Relaxed crystal structures

LiLuZnF6 (P312), relaxed in r2SCAN:
{"group": "P312", "cell": {"a": 5.09, "c": 4.782}, "sites": [["Lu", "1a", 0, 0, 0], ["Li", "1d", "1/3", "2/3", 0.5], ["Zn", "1f", "2/3", "1/3", 0.5], ["F", "6l", 0.3406, -0.0005, 0.2654]]}

RbLuZnF6 (F-43m), relaxed in r2SCAN:
{"group": "F-43m", "cell": {"a": 8.344}, "sites": [["Zn", "4a", 0, 0, 0], ["Lu", "4b", 0.5, 0.5, 0.5], ["Rb", "4c", 0.25, 0.25, 0.25], ["F", "24f", 0.2443, 0, 0]]}

ZnHfF6 (C2/m), relaxed in r2SCAN:
{"group": "C2/m", "cell": {"a": 9.556, "b": 5.68, "c": 5.513, "beta": 125.2}, "sites": [["Zn", "2a", 0, 0, 0], ["Hf", "2d", 0, 0.5, 0.5], ["F", "4i", 0.251, 0, 0.1638], ["F", "8j", 0.0435, 0.2511, 0.2942]]}

ZnHfF6 (P21/c), relaxed in r2SCAN:
{"group": "P2_1/n", "cell": {"a": 5.442, "b": 5.607, "c": 7.818, "beta": 89.96}, "sites": [["Zn", "2a", 0, 0, 0], ["Hf", "2d", 0, 0, 0.5], ["F", "4e", 0.0854, 0.0142, 0.251], ["F", "4e", 0.2072, 0.2921, 0.9576], ["F", "4e", 0.2943, 0.7899, 0.9574]]}
